Relaxed structures from a DFT study of these cases:
- MoOCl4 adsorbed on a full inhibitor layer of acetic acid (bound by AcOH → C2H3O2* + ½ H2; 7.4 per nm²) on bare W(110)
- the reaction MoOCl4 → MoOCl3* + Cl* at a full inhibitor layer of acetic acid (bound by AcOH → C2H3O2* + ½ H2; 7.4 per nm²) on bare W(110)
- the reaction [C2H3O2]* + MoOCl4 → Cl* + [C2H3O2]MoOCl3* at a full inhibitor layer of acetic acid (bound by AcOH → C2H3O2* + ½ H2; 7.4 per nm²) on bare W(110)
- MoOCl4 adsorbed on a full inhibitor layer of acetic acid (bound by AcOH → C2H3O2* + ½ H2; 7.4 per nm²), less one molecule per cell, on bare W(110)
- the reaction MoOCl4 → MoOCl3* + Cl* at a full inhibitor layer of acetic acid (bound by AcOH → C2H3O2* + ½ H2; 7.4 per nm²), less one molecule per cell, on bare W(110)

They can include metastable forms and reference structures, such as a clean host or a free molecule. Learned potentials proposed many of the starting structures, and made any amorphous part.

A slab (C22Cl4H33MoO23W84), relaxed in r2SCAN+rVV10 with the first 42 atoms held:
167
Lattice="12.9382 0 0 -5.9863 11.47 0 0 0 27.5" pbc="T T F"
W 3.862 0.273 6
W 11.586 0.819 6
W 6.373 1.365 6
W 1.159 1.912 6
W 8.883 2.458 6
W 3.669 3.004 6
W -1.545 3.55 6
W 6.179 4.096 6
W 0.965 4.643 6
W 8.69 5.189 6
W 3.476 5.735 6
W -1.738 6.281 6
W 5.986 6.827 6
W 0.772 7.374 6
W 8.497 7.92 6
W 3.283 8.466 6
W -1.931 9.012 6
W 5.793 9.558 6
W 0.579 10.104 6
W -4.635 10.651 6
W 3.09 11.197 6
W 0 0 8.235
W 7.724 0.546 8.235
W 2.51 1.092 8.235
W 10.235 1.639 8.235
W 5.021 2.185 8.235
W -0.193 2.731 8.235
W 7.531 3.277 8.235
W 2.317 3.823 8.235
W 10.042 4.37 8.235
W 4.828 4.916 8.235
W -0.386 5.462 8.235
W 7.338 6.008 8.235
W 2.124 6.554 8.235
W -3.09 7.101 8.235
W 4.635 7.647 8.235
W -0.579 8.193 8.235
W 7.145 8.739 8.235
W 1.931 9.285 8.235
W -3.283 9.832 8.235
W 4.441 10.378 8.235
W -0.772 10.924 8.235
W -1.927 9.01 10.445
W 3.857 0.275 10.461
W 11.585 0.813 10.459
W 6.37 1.365 10.481
W 1.158 1.919 10.457
W 8.881 2.455 10.459
W 3.674 3.014 10.469
W -1.554 3.553 10.45
W 6.172 4.092 10.476
W 0.973 4.64 10.463
W 8.68 5.192 10.458
W 3.481 5.731 10.469
W -1.728 6.285 10.454
W 5.976 6.823 10.475
W 0.777 7.37 10.478
W 8.499 7.918 10.453
W 3.282 8.464 10.466
W 5.796 9.563 10.474
W 0.58 10.107 10.46
W -4.629 10.652 10.455
W 3.089 11.195 10.454
W -0.211 2.737 12.636
W 10.037 4.368 12.641
W 12.923 0.024 12.661
W 7.726 0.523 12.688
W 2.528 1.081 12.66
W 10.194 1.659 12.665
W 5.025 2.177 12.693
W 7.513 3.269 12.674
W 2.291 3.83 12.694
W -0.397 5.472 12.66
W 7.362 5.98 12.665
W 2.14 6.545 12.684
W -3.093 7.12 12.654
W 4.665 7.656 12.676
W -0.58 8.184 12.684
W 7.154 8.765 12.656
W 1.971 9.262 12.661
W -3.292 9.823 12.668
W 4.441 10.405 12.685
W -0.754 10.889 12.653
W 4.809 4.929 12.794
O 12.715 0.011 14.717
O 2.52 0.816 14.706
O 10.159 1.947 14.729
O -0.104 2.844 14.693
O 7.331 3.119 14.727
O 1.967 3.626 14.728
O 9.979 4.16 14.701
O 4.78 4.981 14.732
O -0.429 5.683 14.712
O 7.663 6.078 14.694
O -3.256 6.983 14.694
O 4.905 7.85 14.748
O -0.624 7.896 14.745
O 6.96 8.683 14.706
O 2.044 9.026 14.716
O -3.27 10.07 14.699
O 4.658 10.677 14.745
O -0.554 10.899 14.699
O 7.494 0.256 14.753
O 5.285 2.253 14.76
O 2.247 6.815 14.764
C 10.015 3.057 15.324
C 0.928 3.217 15.329
C 8.667 6.533 15.317
C -0.592 6.776 15.339
C 2.253 7.945 15.345
C 5.928 8.306 15.348
C -3.342 11.176 15.314
C 0.51 11.189 15.331
C 5.654 11.203 15.334
C 6.33 2.659 15.361
C 4.843 5.075 16.048
H 3.567 3.448 16.508
H 2.792 5.011 16.501
O 5.784 5.584 16.623
C 11.559 0.085 16.779
C 6.42 2.576 16.847
C 0.889 3.148 16.818
C 9.869 3.097 16.808
C 3.698 4.488 16.799
C 8.689 6.578 16.802
C -0.725 6.704 16.821
C 2.517 8.03 16.811
C 5.93 8.451 16.828
C 0.549 10.845 16.778
C -3.289 11.178 16.791
H 11.694 1.161 16.858
H 0.287 9.792 16.876
H 2.972 8.992 17.032
H 3.256 0.573 17.148
H 7.239 1.909 17.113
H 9.051 3.767 17.064
H -1.401 5.889 17.074
H 3.165 7.218 17.133
H 8.87 7.605 17.131
H 5.073 9.041 17.14
H 9.681 2.108 17.213
H 1.683 2.506 17.199
H -0.064 2.753 17.151
H 9.529 5.989 17.167
H 7.762 6.203 17.218
H -1.087 7.638 17.245
H 6.847 8.924 17.166
H -2.844 10.254 17.156
H 1.53 11.032 17.207
H -4.306 11.262 17.184
H 4.608 11.279 17.197
H 5.497 2.207 17.286
H 10.779 3.502 17.257
H 6.649 3.56 17.254
H 1.038 4.135 17.255
H 0.24 6.449 17.263
H 5.834 7.472 17.29
H -0.21 11.395 17.336
H 1.586 7.979 17.377
H 6.375 11.094 17.355
H 3.875 4.573 17.869
Cl -4.661 9.254 19.532
Cl -1.466 9.407 19.482
Cl 4.348 1.139 19.624
Cl 1.148 0.966 19.736
Mo -3.134 10.895 20.218
O -3.087 10.81 21.86

A slab (C22Cl4H33MoO23W84), relaxed in r2SCAN+rVV10 with the first 42 atoms held:
167
Lattice="12.9382 0 0 -5.9863 11.47 0 0 0 27.5" pbc="T T F"
W 3.862 0.273 6
W 11.586 0.819 6
W 6.373 1.365 6
W 1.159 1.912 6
W 8.883 2.458 6
W 3.669 3.004 6
W -1.545 3.55 6
W 6.179 4.096 6
W 0.965 4.643 6
W 8.69 5.189 6
W 3.476 5.735 6
W -1.738 6.281 6
W 5.986 6.827 6
W 0.772 7.374 6
W 8.497 7.92 6
W 3.283 8.466 6
W -1.931 9.012 6
W 5.793 9.558 6
W 0.579 10.104 6
W -4.635 10.651 6
W 3.09 11.197 6
W 0 0 8.235
W 7.724 0.546 8.235
W 2.51 1.092 8.235
W 10.235 1.639 8.235
W 5.021 2.185 8.235
W -0.193 2.731 8.235
W 7.531 3.277 8.235
W 2.317 3.823 8.235
W 10.042 4.37 8.235
W 4.828 4.916 8.235
W -0.386 5.462 8.235
W 7.338 6.008 8.235
W 2.124 6.554 8.235
W -3.09 7.101 8.235
W 4.635 7.647 8.235
W -0.579 8.193 8.235
W 7.145 8.739 8.235
W 1.931 9.285 8.235
W -3.283 9.832 8.235
W 4.441 10.378 8.235
W -0.772 10.924 8.235
W -1.554 3.553 10.45
W -1.927 9.01 10.445
W 3.857 0.274 10.461
W 11.586 0.813 10.459
W 6.371 1.365 10.481
W 1.158 1.919 10.456
W 8.882 2.455 10.459
W 3.674 3.014 10.468
W 6.172 4.092 10.476
W 0.973 4.64 10.463
W 8.68 5.192 10.457
W 3.482 5.732 10.468
W -1.728 6.285 10.454
W 5.976 6.823 10.475
W 0.777 7.37 10.478
W 8.499 7.918 10.454
W 3.282 8.464 10.467
W 5.795 9.563 10.474
W 0.579 10.107 10.46
W -4.629 10.652 10.456
W 3.089 11.195 10.455
W -0.21 2.736 12.636
W 10.038 4.369 12.641
W 12.924 0.024 12.66
W 7.726 0.522 12.688
W 2.53 1.083 12.661
W 10.194 1.659 12.665
W 5.025 2.177 12.692
W 7.514 3.269 12.672
W 2.292 3.83 12.694
W -0.398 5.472 12.659
W 7.361 5.98 12.665
W 2.14 6.545 12.683
W -3.094 7.119 12.654
W 4.664 7.656 12.676
W -0.581 8.185 12.683
W 7.152 8.763 12.658
W 1.971 9.261 12.663
W -3.292 9.824 12.669
W 4.441 10.404 12.686
W -0.754 10.889 12.654
W 4.809 4.928 12.792
O 12.716 0.013 14.715
O 2.521 0.821 14.706
O 10.16 1.948 14.729
O -0.104 2.847 14.693
O 7.335 3.118 14.725
O 1.964 3.637 14.728
O 9.98 4.161 14.701
O 4.78 4.977 14.73
O -0.431 5.684 14.712
O 7.661 6.076 14.695
O -3.26 6.984 14.695
O -0.627 7.897 14.744
O 4.9 7.851 14.746
O 6.956 8.681 14.708
O 2.043 9.019 14.718
O -3.268 10.075 14.701
O 4.659 10.681 14.747
O -0.552 10.899 14.699
O 7.497 0.253 14.754
O 5.291 2.251 14.76
O 2.247 6.808 14.763
C 10.016 3.058 15.324
C 0.925 3.228 15.328
C 8.663 6.536 15.318
C -0.598 6.777 15.338
C 2.251 7.937 15.346
C 5.922 8.307 15.349
C -3.339 11.181 15.315
C 0.512 11.187 15.331
C 5.655 11.208 15.333
C 6.336 2.656 15.36
C 4.849 5.057 16.047
H 3.584 3.399 16.448
H 2.819 4.963 16.563
O 5.769 5.602 16.622
C 11.564 0.096 16.777
C 6.429 2.573 16.846
C 9.871 3.098 16.808
C 0.878 3.178 16.818
C 3.731 4.419 16.798
C 8.681 6.59 16.803
C -0.742 6.706 16.819
C 2.51 8.017 16.813
C 5.915 8.459 16.828
C 0.552 10.841 16.778
C -3.288 11.186 16.792
H 11.716 1.17 16.851
H 0.285 9.789 16.875
H 2.985 8.968 17.036
H 3.243 0.591 17.148
H 7.25 1.906 17.108
H 9.054 3.769 17.064
H -1.412 5.884 17.067
H 3.139 7.191 17.139
H 8.885 7.613 17.126
H 5.078 9.087 17.124
H 9.683 2.109 17.214
H 1.677 2.551 17.214
H -0.073 2.777 17.151
H 1.011 4.173 17.241
H 9.504 5.982 17.175
H 7.744 6.238 17.217
H -1.118 7.637 17.238
H 6.845 8.901 17.173
H -2.828 10.27 17.158
H 1.534 11.023 17.206
H -4.306 11.252 17.185
H 4.609 11.306 17.196
H 5.509 2.202 17.288
H 10.783 3.502 17.256
H 6.659 3.557 17.253
H 0.221 6.463 17.27
H 5.774 7.489 17.296
H -0.204 11.394 17.338
H 1.574 7.989 17.373
H 6.373 11.095 17.355
H 3.94 4.446 17.865
Cl -4.687 9.289 19.532
Cl -1.488 9.355 19.465
Cl 4.416 1.088 19.628
Cl 1.216 1.006 19.747
Mo -3.112 10.885 20.217
O -3.061 10.789 21.859

A slab (C22Cl4H33MoO23W84, net moment 1 μB), relaxed in r2SCAN+rVV10 with the first 42 atoms held:
167
Lattice="12.9382 0 0 -5.9863 11.47 0 0 0 27.5" pbc="T T F"
W 3.862 0.273 6
W 11.586 0.819 6
W 6.373 1.365 6
W 1.159 1.912 6
W 8.883 2.458 6
W 3.669 3.004 6
W -1.545 3.55 6
W 6.179 4.096 6
W 0.965 4.643 6
W 8.69 5.189 6
W 3.476 5.735 6
W -1.738 6.281 6
W 5.986 6.827 6
W 0.772 7.374 6
W 8.497 7.92 6
W 3.283 8.466 6
W -1.931 9.012 6
W 5.793 9.558 6
W 0.579 10.104 6
W -4.635 10.651 6
W 3.09 11.197 6
W 0 0 8.235
W 7.724 0.546 8.235
W 2.51 1.092 8.235
W 10.235 1.639 8.235
W 5.021 2.185 8.235
W -0.193 2.731 8.235
W 7.531 3.277 8.235
W 2.317 3.823 8.235
W 10.042 4.37 8.235
W 4.828 4.916 8.235
W -0.386 5.462 8.235
W 7.338 6.008 8.235
W 2.124 6.554 8.235
W -3.09 7.101 8.235
W 4.635 7.647 8.235
W -0.579 8.193 8.235
W 7.145 8.739 8.235
W 1.931 9.285 8.235
W -3.283 9.832 8.235
W 4.441 10.378 8.235
W -0.772 10.924 8.235
W -1.927 9.01 10.444
W 3.857 0.274 10.46
W 11.586 0.813 10.458
W 6.371 1.365 10.482
W 1.158 1.919 10.456
W 8.882 2.455 10.459
W 3.674 3.015 10.468
W -1.554 3.553 10.45
W 6.172 4.092 10.476
W 0.973 4.64 10.463
W 8.68 5.192 10.458
W 3.481 5.732 10.468
W -1.728 6.285 10.454
W 5.976 6.823 10.475
W 0.777 7.37 10.478
W 8.499 7.918 10.453
W 3.282 8.464 10.467
W 5.795 9.563 10.474
W 0.579 10.107 10.46
W -4.629 10.652 10.455
W 3.089 11.195 10.454
W -0.21 2.737 12.637
W 10.038 4.368 12.642
W 12.922 0.024 12.661
W 7.726 0.523 12.688
W 2.529 1.081 12.659
W 10.194 1.659 12.666
W 5.025 2.178 12.693
W 7.513 3.269 12.674
W 2.292 3.83 12.694
W -0.398 5.472 12.661
W 7.361 5.98 12.665
W 2.14 6.545 12.684
W -3.093 7.119 12.654
W 4.664 7.656 12.676
W -0.581 8.185 12.684
W 7.153 8.765 12.657
W 1.971 9.262 12.662
W -3.292 9.822 12.667
W 4.441 10.405 12.686
W -0.754 10.889 12.653
W 4.808 4.929 12.794
O 12.715 0.011 14.714
O 2.518 0.815 14.7
O 10.16 1.947 14.727
O -0.102 2.845 14.691
O 7.333 3.12 14.725
O 1.969 3.626 14.726
O 9.981 4.16 14.699
O 4.774 4.978 14.728
O -0.429 5.683 14.711
O 7.664 6.079 14.692
O -3.256 6.983 14.692
O 4.903 7.85 14.745
O -0.624 7.896 14.743
O 6.958 8.682 14.703
O 2.043 9.025 14.714
O -3.269 10.071 14.693
O 4.659 10.677 14.744
O -0.553 10.901 14.696
O 7.494 0.257 14.751
O 5.288 2.255 14.758
O 2.246 6.816 14.762
C 10.017 3.057 15.324
C 0.931 3.215 15.329
C 8.667 6.533 15.317
C -0.593 6.776 15.339
C 2.251 7.945 15.345
C 5.926 8.306 15.348
C -3.34 11.176 15.311
C 0.51 11.19 15.331
C 5.655 11.203 15.335
C 6.332 2.659 15.361
C 4.841 5.073 16.047
H 3.57 3.443 16.507
H 2.794 5.006 16.509
O 5.783 5.587 16.613
C 11.562 0.083 16.779
C 6.422 2.577 16.846
C 0.891 3.147 16.817
C 9.872 3.096 16.807
C 3.701 4.482 16.801
C 8.689 6.58 16.802
C -0.727 6.705 16.82
C 2.513 8.03 16.811
C 5.928 8.451 16.826
C 0.548 10.849 16.777
C -3.285 11.179 16.784
H 11.7 1.159 16.859
H 0.284 9.797 16.879
H 2.97 8.991 17.033
H 3.261 0.573 17.143
H 7.242 1.911 17.111
H 9.056 3.768 17.065
H -1.402 5.889 17.073
H 3.159 7.217 17.135
H 8.869 7.606 17.133
H 5.072 9.044 17.137
H 9.683 2.108 17.214
H 1.683 2.505 17.202
H -0.062 2.752 17.151
H 9.529 5.993 17.167
H 7.762 6.205 17.218
H -1.089 7.638 17.248
H 6.845 8.921 17.168
H -2.843 10.255 17.152
H 1.529 11.036 17.207
H -4.3 11.266 17.182
H 4.611 11.279 17.198
H 5.502 2.207 17.288
H 10.784 3.499 17.256
H 6.652 3.561 17.253
H 1.039 4.134 17.255
H 0.238 6.448 17.262
H 5.827 7.473 17.29
H -0.211 11.397 17.338
H 1.581 7.983 17.375
H 6.377 11.093 17.357
H 3.883 4.563 17.87
Cl -1.466 9.394 19.413
Cl -4.673 9.252 19.469
Cl 4.358 1.141 19.558
Cl 1.145 0.976 19.675
Mo -3.133 10.893 20.183
O -3.083 10.806 21.826

A slab (C22Cl4H33MoO23W84), relaxed in r2SCAN+rVV10 with the first 42 atoms held:
167
Lattice="12.9382 0 0 -5.9863 11.47 0 0 0 27.5" pbc="T T F"
W 3.862 0.273 6
W 11.586 0.819 6
W 6.373 1.365 6
W 1.159 1.912 6
W 8.883 2.458 6
W 3.669 3.004 6
W -1.545 3.55 6
W 6.179 4.096 6
W 0.965 4.643 6
W 8.69 5.189 6
W 3.476 5.735 6
W -1.738 6.281 6
W 5.986 6.827 6
W 0.772 7.374 6
W 8.497 7.92 6
W 3.283 8.466 6
W -1.931 9.012 6
W 5.793 9.558 6
W 0.579 10.104 6
W -4.635 10.651 6
W 3.09 11.197 6
W 0 0 8.235
W 7.724 0.546 8.235
W 2.51 1.092 8.235
W 10.235 1.639 8.235
W 5.021 2.185 8.235
W -0.193 2.731 8.235
W 7.531 3.277 8.235
W 2.317 3.823 8.235
W 10.042 4.37 8.235
W 4.828 4.916 8.235
W -0.386 5.462 8.235
W 7.338 6.008 8.235
W 2.124 6.554 8.235
W -3.09 7.101 8.235
W 4.635 7.647 8.235
W -0.579 8.193 8.235
W 7.145 8.739 8.235
W 1.931 9.285 8.235
W -3.283 9.832 8.235
W 4.441 10.378 8.235
W -0.772 10.924 8.235
W -1.554 3.55 10.441
W -1.734 6.291 10.45
W 3.09 11.194 10.445
W 3.856 0.263 10.475
W 11.592 0.813 10.456
W 6.368 1.362 10.482
W 1.16 1.913 10.459
W 8.883 2.454 10.451
W 3.673 3.007 10.476
W 6.169 4.091 10.468
W 0.974 4.639 10.457
W 8.68 5.194 10.452
W 3.481 5.732 10.462
W 5.976 6.824 10.467
W 0.773 7.375 10.472
W 8.506 7.928 10.47
W 3.281 8.465 10.459
W -1.934 9.018 10.468
W 5.801 9.564 10.472
W 0.572 10.106 10.466
W -4.619 10.653 10.47
W -0.211 2.734 12.631
W 10.042 4.363 12.631
W -0.409 5.468 12.622
W 7.354 5.974 12.643
W -0.006 0.032 12.673
W 7.736 0.524 12.666
W 2.523 1.082 12.708
W 10.202 1.658 12.651
W 5.05 2.184 12.693
W 7.526 3.27 12.651
W 2.266 3.869 12.682
W 2.138 6.561 12.671
W -3.088 7.109 12.66
W 4.656 7.653 12.662
W -0.574 8.174 12.692
W 7.144 8.758 12.654
W 1.971 9.265 12.656
W 4.44 10.399 12.665
W -0.752 10.869 12.684
W 4.803 4.933 12.786
W -3.285 9.825 12.797
O 12.663 0.028 14.699
O 7.561 0.299 14.728
O 10.168 1.936 14.714
O 5.372 2.286 14.748
O -0.112 2.871 14.673
O 7.409 3.153 14.708
O 1.858 3.884 14.724
O 10.003 4.148 14.687
O 4.787 4.984 14.72
O -0.425 5.611 14.675
O 7.637 6.027 14.661
O 2.252 6.821 14.749
O -3.268 6.906 14.716
O 4.867 7.846 14.727
O 6.931 8.651 14.698
O 2.064 9.033 14.717
O 4.621 10.661 14.719
O -0.468 10.891 14.74
O -0.537 7.822 14.758
O -3.466 9.783 14.837
Cl 2.669 1.165 14.987
C 6.409 2.698 15.347
C 10.034 3.045 15.31
C 0.864 3.368 15.316
C 8.654 6.414 15.304
C -0.482 6.692 15.328
C 2.279 7.947 15.335
C 5.888 8.299 15.333
C 0.601 11.222 15.335
C 5.602 11.22 15.307
C 4.849 5.065 16.035
H -1.362 9.185 16.102
C -3.355 9.883 16.096
H 3.548 3.412 16.416
H 2.842 5.004 16.569
O 5.755 5.634 16.612
C 11.488 0.117 16.741
H 11.786 1.157 16.849
C 6.491 2.634 16.834
C 9.883 3.09 16.793
C 0.797 3.26 16.803
C 3.735 4.42 16.781
C 8.647 6.328 16.785
C -0.439 6.555 16.815
C 2.58 8.008 16.796
C 5.879 8.474 16.807
C -2.204 9.238 16.777
O -4.225 10.469 16.822
C 0.716 10.931 16.793
H 0.611 9.856 16.932
H 9.021 3.706 17.034
H -2.511 8.227 17.044
H 2.941 9 17.049
H 7.329 1.998 17.113
H 1.275 2.32 17.093
H -0.239 3.226 17.123
H 7.894 5.626 17.122
H -1.286 5.948 17.139
H 0.461 6.004 17.083
H 3.323 7.257 17.054
H 6.788 8.969 17.125
H 5.014 9.06 17.102
H 4.491 11.433 17.112
H 9.764 2.098 17.214
H 6.68 3.629 17.234
H 10.754 3.57 17.242
H 9.635 6.073 17.16
H 8.381 7.303 17.203
H 1.683 11.249 17.174
H 5.572 2.24 17.258
H 1.321 4.056 17.318
H -0.46 7.508 17.332
H 5.806 7.505 17.294
H 6.204 11.006 17.329
H -0.095 11.409 17.343
H 1.686 7.814 17.388
H -1.931 9.762 17.695
H 3.958 4.419 17.846
Cl 3.553 1.014 18.145
Mo -4.091 10.98 18.843
O 0.532 0.42 19.09
Cl 8.311 8.744 19.271
Cl -2.997 10.951 20.874

A slab (C22Cl4H33MoO23W84, net moment 1 μB), relaxed in r2SCAN+rVV10 with the first 42 atoms held:
167
Lattice="12.9382 0 0 -5.9863 11.47 0 0 0 27.5" pbc="T T F"
W 3.862 0.273 6
W 11.586 0.819 6
W 6.373 1.365 6
W 1.159 1.912 6
W 8.883 2.458 6
W 3.669 3.004 6
W -1.545 3.55 6
W 6.179 4.096 6
W 0.965 4.643 6
W 8.69 5.189 6
W 3.476 5.735 6
W -1.738 6.281 6
W 5.986 6.827 6
W 0.772 7.374 6
W 8.497 7.92 6
W 3.283 8.466 6
W -1.931 9.012 6
W 5.793 9.558 6
W 0.579 10.104 6
W -4.635 10.651 6
W 3.09 11.197 6
W 0 0 8.235
W 7.724 0.546 8.235
W 2.51 1.092 8.235
W 10.235 1.639 8.235
W 5.021 2.185 8.235
W -0.193 2.731 8.235
W 7.531 3.277 8.235
W 2.317 3.823 8.235
W 10.042 4.37 8.235
W 4.828 4.916 8.235
W -0.386 5.462 8.235
W 7.338 6.008 8.235
W 2.124 6.554 8.235
W -3.09 7.101 8.235
W 4.635 7.647 8.235
W -0.579 8.193 8.235
W 7.145 8.739 8.235
W 1.931 9.285 8.235
W -3.283 9.832 8.235
W 4.441 10.378 8.235
W -0.772 10.924 8.235
W -1.554 3.55 10.441
W -1.734 6.291 10.45
W 3.09 11.195 10.445
W 3.857 0.264 10.473
W 11.592 0.813 10.456
W 6.367 1.363 10.481
W 1.161 1.913 10.459
W 8.883 2.454 10.45
W 3.673 3.007 10.476
W 6.169 4.091 10.469
W 0.974 4.639 10.457
W 8.68 5.194 10.451
W 3.481 5.731 10.462
W 5.976 6.824 10.466
W 0.773 7.376 10.472
W 8.505 7.927 10.469
W 3.28 8.465 10.459
W -1.934 9.018 10.47
W 5.801 9.564 10.472
W 0.572 10.106 10.466
W -4.619 10.653 10.47
W -0.212 2.733 12.632
W 10.042 4.363 12.63
W -0.408 5.469 12.622
W 7.355 5.976 12.642
W -0.003 0.031 12.674
W 7.735 0.525 12.667
W 2.526 1.081 12.709
W 10.202 1.658 12.652
W 5.048 2.182 12.693
W 7.526 3.27 12.651
W 2.267 3.869 12.682
W 2.138 6.56 12.671
W -3.089 7.108 12.66
W 4.656 7.652 12.661
W -0.574 8.175 12.692
W 7.145 8.758 12.655
W 1.971 9.265 12.656
W 4.439 10.401 12.666
W -0.753 10.872 12.686
W 4.804 4.932 12.784
W -3.285 9.826 12.781
O 12.666 0.027 14.701
O 7.56 0.297 14.729
O 10.168 1.938 14.716
O -0.113 2.87 14.675
O 7.407 3.154 14.709
O 1.858 3.882 14.725
O 10.003 4.151 14.688
O 4.791 4.983 14.721
O -0.426 5.61 14.677
O 7.638 6.028 14.662
O -3.267 6.909 14.717
O 4.864 7.845 14.728
O 6.928 8.65 14.701
O 2.063 9.032 14.719
O 4.622 10.664 14.722
O -0.47 10.889 14.744
O 5.37 2.284 14.75
O 2.25 6.819 14.751
O -0.54 7.821 14.76
O -3.474 9.778 14.856
Cl 2.668 1.157 14.993
C 6.408 2.696 15.347
C 10.033 3.048 15.311
C 0.865 3.367 15.317
C 8.654 6.418 15.304
C -0.487 6.69 15.329
C 2.277 7.946 15.336
C 5.884 8.298 15.334
C 0.601 11.22 15.336
C 5.605 11.22 15.309
C 4.851 5.064 16.034
H -1.381 9.12 16.105
C -3.358 9.879 16.104
H 3.546 3.411 16.408
H 2.845 5.003 16.577
O 5.755 5.634 16.616
C 11.494 0.118 16.744
H 11.785 1.161 16.847
C 6.492 2.631 16.834
C 9.883 3.094 16.794
C 0.802 3.263 16.804
C 3.738 4.415 16.78
C 8.643 6.344 16.785
C -0.453 6.553 16.816
C 2.573 8.004 16.798
C 5.871 8.474 16.808
C -2.196 9.265 16.799
O -4.24 10.447 16.841
C 0.722 10.929 16.794
H 0.602 9.856 16.936
H 9.027 3.718 17.037
H 7.333 2 17.112
H 1.322 2.347 17.099
H -0.231 3.188 17.127
H 7.898 5.635 17.127
H -1.3 5.944 17.134
H 0.447 6.004 17.089
H 3.32 7.256 17.055
H 2.928 8.998 17.055
H 6.781 8.968 17.126
H 5.007 9.064 17.1
H 4.5 11.429 17.12
H 9.755 2.103 17.214
H 6.675 3.627 17.234
H 10.76 3.565 17.242
H 9.633 6.109 17.167
H 8.359 7.319 17.19
H -2.529 8.302 17.19
H 1.695 11.236 17.169
H 5.575 2.233 17.258
H 1.294 4.083 17.313
H -0.478 7.505 17.334
H 5.793 7.506 17.296
H 6.218 11.012 17.327
H -0.077 11.421 17.349
H 1.679 7.804 17.387
H -1.876 9.875 17.646
H 3.964 4.407 17.844
Cl 3.52 1.034 18.164
Mo -4.079 10.959 18.867
O 0.542 0.384 19.149
Cl 8.316 8.728 19.293
Cl -2.931 10.904 20.867

A slab (C20Cl4H30MoO21W84), relaxed in r2SCAN+rVV10 with the first 42 atoms held:
160
Lattice="12.9382 0 0 -5.9863 11.47 0 0 0 27.5" pbc="T T F"
W 3.862 0.273 6
W 11.586 0.819 6
W 6.373 1.365 6
W 1.159 1.912 6
W 8.883 2.458 6
W 3.669 3.004 6
W -1.545 3.55 6
W 6.179 4.096 6
W 0.965 4.643 6
W 8.69 5.189 6
W 3.476 5.735 6
W -1.738 6.281 6
W 5.986 6.827 6
W 0.772 7.374 6
W 8.497 7.92 6
W 3.283 8.466 6
W -1.931 9.012 6
W 5.793 9.558 6
W 0.579 10.104 6
W -4.635 10.651 6
W 3.09 11.197 6
W 0 0 8.235
W 7.724 0.546 8.235
W 2.51 1.092 8.235
W 10.235 1.639 8.235
W 5.021 2.185 8.235
W -0.193 2.731 8.235
W 7.531 3.277 8.235
W 2.317 3.823 8.235
W 10.042 4.37 8.235
W 4.828 4.916 8.235
W -0.386 5.462 8.235
W 7.338 6.008 8.235
W 2.124 6.554 8.235
W -3.09 7.101 8.235
W 4.635 7.647 8.235
W -0.579 8.193 8.235
W 7.145 8.739 8.235
W 1.931 9.285 8.235
W -3.283 9.832 8.235
W 4.441 10.378 8.235
W -0.772 10.924 8.235
W 5.972 6.811 10.448
W -1.927 9.016 10.449
W 3.857 0.273 10.469
W 11.591 0.816 10.47
W 6.375 1.364 10.485
W 1.156 1.918 10.472
W 8.888 2.456 10.467
W 3.67 3.005 10.46
W -1.552 3.547 10.466
W 6.179 4.087 10.466
W 0.968 4.638 10.467
W 8.683 5.188 10.458
W 3.477 5.734 10.467
W -1.734 6.283 10.459
W 0.773 7.369 10.479
W 8.494 7.923 10.454
W 3.278 8.465 10.463
W 5.798 9.562 10.464
W 0.579 10.11 10.465
W -4.62 10.672 10.454
W 3.093 11.194 10.458
W 7.155 8.749 12.532
W -3.104 7.115 12.641
W 12.931 0.002 12.686
W 7.734 0.534 12.692
W 2.527 1.075 12.688
W 10.217 1.648 12.684
W 5.012 2.2 12.69
W -0.181 2.723 12.683
W 7.509 3.294 12.679
W 2.315 3.836 12.691
W 10.034 4.358 12.672
W 4.813 4.939 12.686
W -0.414 5.467 12.667
W 7.343 6.01 12.654
W 2.117 6.55 12.678
W 4.676 7.653 12.666
W -0.589 8.192 12.684
W 1.958 9.268 12.669
W -3.291 9.83 12.687
W 4.449 10.367 12.687
W -0.757 10.9 12.665
O 10.239 1.908 14.746
O 0.035 2.866 14.747
O 7.291 3.228 14.737
O 2.096 3.708 14.742
O 9.988 4.117 14.733
O 4.897 5.238 14.738
O -0.466 5.686 14.717
O 7.543 6.317 14.716
O -3.282 6.996 14.689
O 4.798 7.462 14.746
O -0.662 7.899 14.743
O 1.97 9.029 14.727
O -3.296 10.057 14.74
O 4.631 10.503 14.742
O -0.557 10.965 14.715
O 7.491 0.33 14.764
O 2.512 0.804 14.75
O 5.231 2.393 14.753
O 2.146 6.812 14.754
O 6.728 11.245 14.757
C 8.591 6.718 15.314
C -0.647 6.778 15.34
C 2.103 7.934 15.35
C 0.491 11.305 15.345
C 6.241 2.868 15.355
C 10.098 3.014 15.352
C 1.07 3.285 15.354
C 4.898 6.349 15.354
C 5.665 10.89 15.361
C -3.365 11.164 15.359
C 6.228 3 16.84
C 10.049 3.032 16.84
C 1.078 3.259 16.844
C 5.037 6.33 16.835
C -0.851 6.708 16.811
C 8.555 6.906 16.782
C 2.221 7.991 16.835
C -3.33 11.144 16.847
C 0.485 11.102 16.822
C 5.654 10.892 16.851
H -1.687 6.04 17.023
H 0.108 10.101 17.031
H 6.592 3.984 17.129
H 6.011 5.924 17.103
H 7.63 7.401 17.076
H -3.533 7.496 17.113
H 3.045 8.656 17.095
H 12.146 0.31 17.231
H 2.986 0.635 17.237
H 10.131 2.029 17.248
H 1.021 2.222 17.182
H 5.229 2.84 17.238
H 9.116 3.492 17.171
H 1.985 3.717 17.231
H 10.852 3.658 17.232
H 0.2 3.777 17.231
H -1.061 7.682 17.245
H 6.2 10.02 17.226
H -2.688 10.34 17.203
H 4.633 10.848 17.223
H -4.333 10.936 17.232
H 1.477 11.238 17.246
H 5.771 0.326 17.287
H 6.918 2.277 17.278
H 4.293 5.663 17.274
H 8.574 5.932 17.281
H 0.025 6.27 17.294
H 2.387 7.006 17.258
H 4.955 7.324 17.264
H 1.316 8.418 17.265
Cl -2.548 8.659 19.529
Cl 7.179 8.711 19.481
Cl -2.624 5.456 19.677
Cl 7.118 5.504 19.701
Mo 8.751 7.119 20.225
O 8.745 7.215 21.868
